Relaxed structures from a DFT study of interstitial H at the coherent twin boundary on (111) in BN (F-43m)

They can include metastable forms and reference structures, such as a clean host or a free molecule. Learned potentials proposed many of the starting structures, and made any amorphous part.

A guest at one site (B192HN192, charge +1), relaxed in r2SCAN:
385
Lattice="7.6573 -4.4209 0 0 8.8419 0 0 0 33.382" pbc="T T T"
N 6.376 -2.212 1.542
N 2.548 -0.002 1.541
N 5.1 -0.002 1.542
N 7.653 -0.002 1.542
N 1.272 2.208 1.541
N 3.824 2.208 1.542
N 6.377 2.208 1.542
N 2.548 4.419 1.542
N 5.1 4.419 1.542
N 7.653 4.419 1.542
N 1.272 6.629 1.542
N 3.824 6.629 1.542
B 7.652 -2.95 2.055
B 3.824 -0.739 2.055
B 6.376 -0.739 2.055
B 2.548 1.471 2.055
B 5.1 1.471 2.055
B 7.653 1.471 2.055
B 1.272 3.682 2.055
B 3.824 3.682 2.055
B 6.376 3.682 2.055
B 2.548 5.892 2.055
B 5.1 5.893 2.055
B 1.271 8.103 2.055
N 7.651 -2.95 3.627
N 3.823 -0.739 3.628
N 6.375 -0.739 3.628
N 2.547 1.471 3.628
N 5.099 1.471 3.629
N 7.652 1.47 3.629
N 1.271 3.681 3.628
N 3.823 3.681 3.629
N 6.375 3.681 3.629
N 2.547 5.891 3.628
N 5.099 5.892 3.629
N 1.27 8.102 3.627
B 5.098 -1.475 4.14
B 7.651 -1.476 4.139
B 1.27 0.733 4.138
B 3.823 0.734 4.139
B 6.375 0.734 4.14
B 2.547 2.944 4.139
B 5.098 2.944 4.14
B 7.651 2.944 4.14
B 1.271 5.154 4.14
B 3.823 5.155 4.14
B 6.375 5.155 4.14
B 2.546 7.364 4.139
N 5.097 -1.475 5.716
N 7.649 -1.477 5.713
N 1.268 0.733 5.712
N 3.821 0.734 5.717
N 6.375 0.734 5.716
N 2.546 2.943 5.717
N 5.097 2.943 5.719
N 7.651 2.943 5.714
N 1.271 5.152 5.716
N 3.823 5.154 5.716
N 6.374 5.155 5.714
N 2.545 7.363 5.713
B 6.372 -2.212 6.225
B 2.543 -0.007 6.221
B 5.098 -0.001 6.227
B 7.651 -0.004 6.226
B 1.265 2.207 6.221
B 3.82 2.206 6.225
B 6.376 2.207 6.225
B 2.548 4.417 6.227
B 5.099 4.419 6.225
B 7.65 4.417 6.224
B 1.27 6.625 6.225
B 3.821 6.629 6.226
N 6.369 -2.211 7.798
N 2.541 -0.009 7.793
N 5.097 0.003 7.809
N 7.651 -0.005 7.802
N 1.262 2.205 7.793
N 3.817 2.204 7.82
N 6.376 2.209 7.802
N 2.551 4.414 7.809
N 5.1 4.418 7.802
N 7.649 4.417 7.8
N 1.27 6.622 7.798
N 3.821 6.63 7.802
B 7.636 -2.95 8.313
B 3.82 -0.739 8.319
B 6.373 -0.737 8.322
B 2.529 1.46 8.289
B 5.104 1.478 8.31
B 7.655 1.466 8.317
B 1.27 3.678 8.319
B 3.831 3.682 8.31
B 6.379 3.683 8.316
B 2.548 5.889 8.322
B 5.096 5.897 8.317
B 1.262 8.089 8.313
N 5.095 -2.935 9.906
N 7.605 -2.949 9.902
N 3.813 -0.733 9.903
N 6.368 -0.732 9.907
N 2.355 1.36 9.855
N 5.131 1.489 9.911
N 1.271 3.669 9.903
N 3.855 3.7 9.911
N 6.388 3.688 9.908
N 0.005 5.881 9.906
N 2.55 5.882 9.907
N 1.248 8.061 9.902
B 6.358 -2.202 10.432
B 2.496 -0.08 10.422
B 5.097 -0.006 10.442
B 7.65 -0.005 10.433
B 1.178 2.203 10.422
B 6.44 2.22 10.44
B 2.543 4.418 10.442
B 7.649 4.416 10.434
B 5.142 4.468 10.44
B 1.272 6.608 10.432
B 3.82 6.628 10.433
H 2.98 1.722 10.546
B 4.189 2.419 10.533
N 3.831 -2.208 11.992
N 6.383 -2.203 11.994
N 0.006 0.004 11.993
N 2.552 0.001 11.982
N 5.109 0.003 11.991
N 1.276 2.21 11.982
N 3.865 2.232 11.989
N 6.403 2.218 11.999
N 0.003 4.423 11.992
N 2.557 4.424 11.991
N 5.122 4.437 11.999
N 1.283 6.63 11.994
B 6.396 -3.67 12.528
B 2.558 -1.476 12.523
B 5.109 -1.474 12.524
B 1.278 0.738 12.52
B 3.844 0.724 12.516
B 6.392 0.738 12.524
B 0 2.954 12.523
B 2.548 2.968 12.516
B 1.278 5.162 12.524
B 3.834 5.168 12.524
B 0.019 7.374 12.528
B 5.158 2.979 12.552
N 6.391 -3.677 14.078
N 2.559 -1.469 14.074
N 5.111 -1.469 14.075
N 1.284 0.742 14.072
N 3.835 0.743 14.064
N 6.388 0.741 14.074
N 0.007 2.952 14.074
N 2.561 2.951 14.064
N 5.119 2.956 14.08
N 1.283 5.161 14.075
N 3.835 5.162 14.074
N 0.011 7.374 14.078
B 5.112 -2.942 14.605
B 1.285 -0.732 14.605
B 3.835 -0.734 14.602
B 6.388 -0.733 14.604
B 0.008 1.48 14.605
B 2.558 1.477 14.598
B 5.114 1.476 14.603
B 1.281 3.689 14.602
B 3.835 3.692 14.603
B 6.397 3.694 14.611
B 0.008 5.899 14.605
B 2.558 5.899 14.604
N 5.111 -2.943 16.156
N 1.284 -0.732 16.156
N 3.835 -0.731 16.153
N 6.388 -0.733 16.155
N 0.008 1.478 16.156
N 2.56 1.478 16.151
N 5.111 1.478 16.153
N 1.284 3.688 16.153
N 3.835 3.688 16.153
N 6.389 3.689 16.158
N 0.007 5.899 16.156
N 2.559 5.899 16.155
B 3.835 -2.206 16.683
B 6.388 -2.206 16.684
B 0.008 0.005 16.686
B 2.559 0.005 16.683
B 5.111 0.004 16.683
B 1.283 2.215 16.683
B 3.835 2.214 16.682
B 6.388 2.214 16.684
B 0.006 4.425 16.683
B 2.558 4.425 16.683
B 5.111 4.426 16.684
B 1.283 6.636 16.684
N 3.834 -2.206 18.236
N 6.387 -2.207 18.236
N 0.006 0.004 18.237
N 2.558 0.004 18.236
N 5.11 0.004 18.236
N 1.282 2.214 18.236
N 3.834 2.214 18.235
N 6.386 2.214 18.236
N 0.006 4.424 18.236
N 2.558 4.425 18.236
N 5.11 4.425 18.236
N 1.282 6.635 18.236
B 6.386 -3.68 18.764
B 2.558 -1.47 18.763
B 5.11 -1.47 18.763
B 1.282 0.741 18.764
B 3.834 0.74 18.763
B 6.386 0.74 18.763
B 0.006 2.951 18.763
B 2.558 2.951 18.763
B 5.11 2.951 18.763
B 1.282 5.161 18.763
B 3.834 5.161 18.763
B 0.005 7.372 18.764
N 6.385 -3.681 20.318
N 2.557 -1.47 20.318
N 5.109 -1.471 20.318
N 1.281 0.74 20.318
N 3.833 0.74 20.318
N 6.385 0.74 20.318
N 0.005 2.95 20.318
N 2.557 2.95 20.318
N 5.109 2.95 20.318
N 1.281 5.161 20.318
N 3.833 5.161 20.318
N 0.004 7.371 20.318
B 5.109 -2.944 20.843
B 1.28 -0.734 20.844
B 3.833 -0.734 20.843
B 6.385 -0.734 20.843
B 0.004 1.476 20.844
B 2.557 1.477 20.843
B 5.109 1.476 20.843
B 1.28 3.687 20.843
B 3.833 3.687 20.843
B 6.385 3.687 20.844
B 0.004 5.897 20.843
B 2.556 5.897 20.843
N 5.108 -2.945 22.4
N 1.279 -0.735 22.4
N 3.832 -0.734 22.4
N 6.384 -0.735 22.4
N 0.003 1.476 22.4
N 2.556 1.476 22.4
N 5.108 1.476 22.4
N 1.279 3.686 22.4
N 3.832 3.686 22.4
N 6.384 3.686 22.4
N 0.003 5.897 22.4
N 2.556 5.897 22.4
B 3.831 -2.208 22.924
B 6.384 -2.208 22.924
B 0.003 0.002 22.924
B 2.555 0.002 22.924
B 5.108 0.002 22.924
B 1.279 2.213 22.924
B 3.831 2.213 22.924
B 6.384 2.213 22.924
B 0.003 4.423 22.924
B 2.555 4.423 22.924
B 5.108 4.423 22.924
B 1.279 6.633 22.924
N 3.831 -2.209 24.482
N 6.383 -2.209 24.482
N 0.002 0.002 24.482
N 2.554 0.002 24.482
N 5.107 0.002 24.482
N 1.278 2.212 24.482
N 3.831 2.212 24.482
N 6.383 2.212 24.482
N 0.002 4.422 24.482
N 2.554 4.422 24.482
N 5.107 4.422 24.482
N 1.278 6.633 24.482
B 6.383 -3.683 25.009
B 2.554 -1.472 25.009
B 5.106 -1.472 25.009
B 1.278 0.738 25.009
B 3.83 0.738 25.009
B 6.383 0.738 25.009
B 0.002 2.949 25.009
B 2.554 2.949 25.009
B 5.106 2.949 25.009
B 1.278 5.159 25.009
B 3.83 5.159 25.009
B 0.002 7.37 25.009
N 6.382 -3.683 26.583
N 2.553 -1.473 26.583
N 5.105 -1.473 26.583
N 1.277 0.738 26.583
N 3.829 0.738 26.583
N 6.382 0.738 26.583
N 0.001 2.948 26.583
N 2.553 2.948 26.583
N 5.105 2.948 26.583
N 1.277 5.159 26.583
N 3.829 5.159 26.583
N 0.001 7.369 26.583
B 3.829 -2.21 27.106
B 6.381 -2.21 27.106
B 0 0.001 27.106
B 2.553 0.001 27.106
B 5.105 0.001 27.106
B 1.276 2.211 27.106
B 3.829 2.211 27.106
B 6.381 2.211 27.106
B 0 4.422 27.106
B 2.553 4.422 27.106
B 5.105 4.422 27.106
B 1.276 6.632 27.106
N 3.828 -2.21 28.668
N 6.38 -2.21 28.668
N -0.001 0 28.668
N 2.552 0 28.668
N 5.104 0 28.668
N 1.275 2.211 28.668
N 3.828 2.211 28.668
N 6.38 2.211 28.668
N -0.001 4.421 28.668
N 2.552 4.421 28.668
N 5.104 4.421 28.668
N 1.275 6.631 28.668
B 5.104 -2.947 29.187
B 7.656 -2.947 29.187
B 1.275 -0.737 29.187
B 3.828 -0.737 29.187
B 6.38 -0.737 29.187
B 2.551 1.474 29.187
B 5.104 1.474 29.187
B 7.656 1.474 29.187
B 1.275 3.684 29.187
B 3.828 3.684 29.187
B 6.38 3.684 29.187
B 2.551 5.894 29.187
N 7.655 -2.948 30.753
N 3.827 -0.737 30.753
N 6.379 -0.737 30.753
N 2.55 1.473 30.753
N 5.103 1.473 30.753
N 7.655 1.473 30.753
N 1.274 3.683 30.753
N 3.827 3.683 30.753
N 6.379 3.683 30.753
N 2.55 5.894 30.753
N 5.103 5.894 30.753
N 1.274 8.104 30.753
B 5.103 -1.474 31.27
B 7.655 -1.475 31.27
B 1.274 0.736 31.27
B 3.826 0.736 31.27
B 6.379 0.736 31.27
B 2.55 2.946 31.27
B 5.103 2.946 31.27
B 7.655 2.946 31.27
B 1.274 5.157 31.27
B 3.826 5.157 31.27
B 6.379 5.157 31.27
B 2.55 7.367 31.27
N 5.102 -1.475 32.838
N 7.654 -1.475 32.838
N 1.273 0.735 32.838
N 3.825 0.735 32.838
N 6.378 0.735 32.838
N 2.549 2.946 32.838
N 5.102 2.946 32.838
N 7.654 2.946 32.838
N 1.273 5.156 32.838
N 3.825 5.156 32.838
N 6.378 5.156 32.838
N 2.549 7.367 32.838
B 6.377 -2.212 33.353
B 2.549 -0.002 33.353
B 5.101 -0.001 33.353
B 7.654 -0.002 33.353
B 1.273 2.209 33.353
B 3.825 2.209 33.353
B 6.378 2.209 33.353
B 2.549 4.419 33.353
B 5.101 4.419 33.353
B 7.654 4.419 33.353
B 1.273 6.63 33.353
B 3.825 6.63 33.353

A guest at one site (B192HN192, charge +1), relaxed in r2SCAN:
385
Lattice="7.6573 -4.4209 0 0 8.8419 0 0 0 33.382" pbc="T T T"
N 6.378 -2.212 1.54
N 2.55 -0.001 1.54
N 5.102 -0.001 1.54
N 7.654 -0.001 1.54
N 1.273 2.209 1.54
N 3.826 2.209 1.54
N 6.378 2.209 1.54
N 2.55 4.42 1.54
N 5.102 4.42 1.54
N 7.654 4.42 1.54
N 1.273 6.63 1.54
N 3.826 6.63 1.54
B 7.654 -2.949 2.055
B 3.826 -0.738 2.055
B 6.378 -0.738 2.055
B 2.549 1.472 2.055
B 5.102 1.472 2.055
B 7.654 1.472 2.055
B 1.273 3.683 2.055
B 3.825 3.683 2.055
B 6.378 3.683 2.055
B 2.549 5.893 2.055
B 5.102 5.893 2.055
B 1.273 8.104 2.055
N 7.653 -2.949 3.626
N 3.825 -0.739 3.626
N 6.377 -0.739 3.626
N 2.548 1.472 3.626
N 5.101 1.472 3.626
N 7.653 1.472 3.626
N 1.272 3.682 3.626
N 3.825 3.682 3.626
N 6.377 3.682 3.626
N 2.548 5.893 3.626
N 5.101 5.893 3.626
N 1.272 8.103 3.626
B 5.101 -1.476 4.139
B 7.653 -1.476 4.139
B 1.272 0.735 4.139
B 3.824 0.735 4.139
B 6.377 0.735 4.139
B 2.548 2.945 4.139
B 5.101 2.945 4.139
B 7.653 2.945 4.139
B 1.272 5.156 4.139
B 3.824 5.156 4.139
B 6.377 5.156 4.139
B 2.548 7.366 4.139
N 5.1 -1.477 5.713
N 7.652 -1.476 5.713
N 1.271 0.734 5.712
N 3.823 0.734 5.712
N 6.376 0.734 5.712
N 2.547 2.945 5.712
N 5.1 2.945 5.711
N 7.652 2.945 5.713
N 1.271 5.156 5.713
N 3.823 5.155 5.712
N 6.376 5.155 5.713
N 2.547 7.366 5.713
B 6.376 -2.214 6.224
B 2.547 -0.003 6.223
B 5.1 -0.003 6.224
B 7.652 -0.003 6.224
B 1.271 2.208 6.223
B 3.823 2.208 6.222
B 6.376 2.207 6.223
B 2.546 4.419 6.224
B 5.099 4.418 6.223
B 7.652 4.418 6.223
B 1.271 6.629 6.224
B 3.823 6.629 6.224
N 6.376 -2.215 7.801
N 2.546 -0.003 7.799
N 5.099 -0.004 7.798
N 7.651 -0.003 7.799
N 1.27 2.207 7.799
N 3.822 2.207 7.796
N 6.374 2.206 7.797
N 2.545 4.418 7.798
N 5.097 4.418 7.797
N 7.651 4.417 7.8
N 1.27 6.63 7.801
N 3.822 6.629 7.799
B 7.652 -2.951 8.313
B 3.823 -0.74 8.313
B 6.375 -0.741 8.315
B 2.548 1.472 8.308
B 5.098 1.469 8.311
B 7.651 1.47 8.315
B 1.27 3.681 8.313
B 3.82 3.681 8.311
B 6.37 3.678 8.31
B 2.546 5.892 8.315
B 5.098 5.892 8.315
B 1.27 8.102 8.313
N 7.654 -2.953 9.912
N 3.82 -0.738 9.904
N 6.375 -0.743 9.904
N 2.55 1.473 9.9
N 5.097 1.467 9.899
N 7.65 1.468 9.903
N 1.27 3.678 9.904
N 3.818 3.681 9.899
N 6.366 3.676 9.896
N 2.544 5.893 9.903
N 5.096 5.892 9.903
N 1.27 8.106 9.912
B 6.372 -2.214 10.421
B 2.552 0.007 10.406
B 5.101 -0.006 10.417
B 7.651 -0.008 10.421
B 1.281 2.208 10.407
B 3.829 2.211 10.414
B 6.369 2.194 10.414
B 2.545 4.421 10.417
B 5.085 4.419 10.414
B 7.642 4.413 10.391
B 1.268 6.626 10.421
B 3.818 6.63 10.421
N 7.468 4.312 11.946
N 6.374 -2.223 11.991
N 2.578 0.015 11.995
N 5.109 -0.012 11.991
N 7.655 -0.014 11.993
N 1.302 2.225 11.995
N 3.836 2.215 11.993
N 6.354 2.169 11.988
N 2.544 4.431 11.991
N 5.055 4.419 11.988
N 1.261 6.632 11.991
N 3.815 6.637 11.993
B 5.097 -1.477 12.517
B 7.648 -1.476 12.525
B 3.885 0.747 12.522
B 6.376 0.714 12.515
B 5.097 2.943 12.517
B 7.602 2.866 12.506
B 2.589 2.992 12.522
B 1.269 5.153 12.517
B 3.806 5.166 12.515
B 6.283 5.151 12.506
B 2.545 7.362 12.525
B 1.625 0.939 12.611
H 0.419 0.243 12.662
N 6.381 -3.684 14.067
N 2.556 -1.471 14.076
N 5.108 -1.471 14.077
N 3.85 0.745 14.082
N 6.388 0.735 14.078
N 1.313 0.758 14.074
N 0.004 2.95 14.076
N 2.569 2.962 14.082
N 5.111 2.951 14.077
N 1.279 5.16 14.077
N 3.83 5.165 14.078
N 0 7.369 14.067
B 5.104 -2.941 14.607
B 7.653 -2.927 14.601
B 3.839 -0.736 14.608
B 6.382 -0.732 14.607
B 2.605 1.504 14.635
B 5.124 1.479 14.611
B 1.282 3.693 14.608
B 3.843 3.698 14.611
B 6.382 3.685 14.605
B 0.005 5.891 14.607
B 2.557 5.894 14.607
B 1.291 8.092 14.601
N 1.283 -0.73 16.149
N 0.008 1.477 16.149
N 5.111 -2.943 16.158
N 3.835 -0.733 16.158
N 6.387 -0.734 16.159
N 2.566 1.482 16.164
N 5.115 1.479 16.162
N 1.283 3.688 16.158
N 3.838 3.691 16.162
N 6.388 3.689 16.156
N 0.007 5.898 16.158
N 2.558 5.899 16.159
B 3.835 -2.207 16.688
B 6.386 -2.205 16.686
B 0.005 0.004 16.683
B 2.562 0.002 16.687
B 5.113 0.004 16.689
B 1.283 2.218 16.687
B 3.844 2.22 16.695
B 6.39 2.215 16.689
B 0.006 4.425 16.688
B 2.56 4.426 16.689
B 5.113 4.427 16.689
B 1.283 6.634 16.686
N 3.835 -2.207 18.239
N 6.388 -2.207 18.237
N 0.007 0.005 18.235
N 2.558 0.004 18.237
N 5.111 0.004 18.24
N 1.282 2.214 18.237
N 3.837 2.216 18.242
N 6.388 2.215 18.24
N 0.006 4.425 18.239
N 2.559 4.425 18.24
N 5.112 4.425 18.24
N 1.282 6.637 18.237
B 6.388 -3.68 18.767
B 2.559 -1.47 18.767
B 5.111 -1.47 18.768
B 1.282 0.741 18.766
B 3.835 0.741 18.768
B 6.387 0.741 18.768
B 0.006 2.951 18.767
B 2.559 2.952 18.768
B 5.113 2.952 18.77
B 1.282 5.162 18.768
B 3.835 5.162 18.768
B 0.006 7.373 18.767
N 6.387 -3.681 20.32
N 2.558 -1.47 20.32
N 5.111 -1.47 20.32
N 1.282 0.74 20.319
N 3.834 0.74 20.32
N 6.386 0.74 20.321
N 0.005 2.951 20.32
N 2.558 2.951 20.32
N 5.111 2.951 20.321
N 1.281 5.162 20.32
N 3.834 5.161 20.321
N 0.006 7.372 20.32
B 5.11 -2.944 20.847
B 1.281 -0.733 20.847
B 3.834 -0.734 20.847
B 6.386 -0.734 20.847
B 0.005 1.477 20.847
B 2.557 1.477 20.847
B 5.11 1.477 20.848
B 1.281 3.688 20.847
B 3.834 3.688 20.848
B 6.387 3.688 20.848
B 0.005 5.898 20.847
B 2.558 5.898 20.847
N 5.109 -2.944 22.402
N 1.281 -0.734 22.402
N 3.833 -0.734 22.402
N 6.385 -0.734 22.402
N 0.004 1.477 22.402
N 2.557 1.476 22.402
N 5.109 1.476 22.402
N 1.28 3.687 22.402
N 3.833 3.687 22.402
N 6.386 3.687 22.402
N 0.004 5.898 22.402
N 2.557 5.898 22.402
B 3.833 -2.208 22.927
B 6.385 -2.208 22.927
B 0.004 0.003 22.928
B 2.556 0.003 22.927
B 5.109 0.003 22.928
B 1.28 2.213 22.927
B 3.833 2.213 22.928
B 6.385 2.213 22.928
B 0.004 4.424 22.927
B 2.556 4.424 22.928
B 5.109 4.424 22.928
B 1.28 6.634 22.927
N 3.832 -2.208 24.484
N 6.384 -2.208 24.484
N 0.003 0.002 24.484
N 2.556 0.002 24.484
N 5.108 0.002 24.484
N 1.279 2.213 24.484
N 3.832 2.213 24.484
N 6.384 2.213 24.484
N 0.003 4.423 24.484
N 2.556 4.423 24.484
N 5.108 4.423 24.484
N 1.279 6.634 24.484
B 6.384 -3.682 25.012
B 2.555 -1.472 25.012
B 5.108 -1.472 25.012
B 1.279 0.739 25.012
B 3.831 0.739 25.012
B 6.384 0.739 25.012
B 0.003 2.949 25.012
B 2.555 2.949 25.012
B 5.108 2.949 25.012
B 1.279 5.16 25.012
B 3.831 5.16 25.012
B 0.003 7.37 25.012
N 6.383 -3.683 26.584
N 2.554 -1.472 26.584
N 5.107 -1.472 26.584
N 1.278 0.738 26.584
N 3.831 0.738 26.584
N 6.383 0.738 26.584
N 0.002 2.949 26.584
N 2.554 2.949 26.584
N 5.107 2.949 26.584
N 1.278 5.159 26.584
N 3.83 5.159 26.584
N 0.002 7.37 26.584
B 3.83 -2.209 27.108
B 6.383 -2.209 27.108
B 0.002 0.001 27.108
B 2.554 0.001 27.108
B 5.106 0.001 27.108
B 1.278 2.212 27.108
B 3.83 2.212 27.108
B 6.383 2.212 27.108
B 0.002 4.422 27.108
B 2.554 4.422 27.108
B 5.106 4.422 27.108
B 1.278 6.633 27.108
N 3.829 -2.21 28.669
N 6.382 -2.21 28.669
N 0.001 0.001 28.669
N 2.553 0.001 28.669
N 5.106 0.001 28.669
N 1.277 2.211 28.669
N 3.829 2.211 28.669
N 6.382 2.211 28.669
N 0.001 4.422 28.669
N 2.553 4.422 28.669
N 5.106 4.422 28.669
N 1.277 6.632 28.669
B 5.105 -2.947 29.189
B 1.277 -0.736 29.189
B 3.829 -0.736 29.189
B 6.381 -0.736 29.189
B 0 1.474 29.189
B 2.553 1.474 29.189
B 5.105 1.474 29.189
B 1.277 3.685 29.189
B 3.829 3.685 29.189
B 6.381 3.685 29.189
B 0 5.895 29.189
B 2.553 5.895 29.189
N 5.104 -2.947 30.753
N 1.276 -0.737 30.753
N 3.828 -0.737 30.753
N 6.381 -0.737 30.753
N 0 1.474 30.753
N 2.552 1.474 30.753
N 5.104 1.474 30.753
N 1.276 3.684 30.753
N 3.828 3.684 30.753
N 6.381 3.684 30.753
N -0.001 5.895 30.753
N 2.552 5.895 30.753
B 6.38 -3.684 31.271
B 2.552 -1.474 31.271
B 5.104 -1.474 31.271
B 7.657 -1.474 31.271
B 1.275 0.737 31.271
B 3.828 0.737 31.271
B 6.38 0.737 31.271
B 2.552 2.947 31.271
B 5.104 2.947 31.271
B 7.657 2.947 31.271
B 1.275 5.158 31.271
B 3.828 5.158 31.271
N 5.103 -1.474 32.837
N 7.656 -1.474 32.837
N 1.275 0.736 32.837
N 3.827 0.736 32.837
N 6.379 0.736 32.837
N 2.551 2.947 32.837
N 5.103 2.947 32.837
N 7.656 2.947 32.837
N 1.275 5.157 32.837
N 3.827 5.157 32.837
N 6.379 5.157 32.837
N 2.551 7.368 32.837
B 6.379 -2.211 33.354
B 2.55 -0.001 33.354
B 5.103 -0.001 33.354
B 7.655 -0.001 33.354
B 1.274 2.21 33.354
B 3.827 2.21 33.354
B 6.379 2.21 33.354
B 2.55 4.42 33.354
B 5.103 4.42 33.354
B 7.655 4.42 33.354
B 1.274 6.631 33.354
B 3.827 6.631 33.354
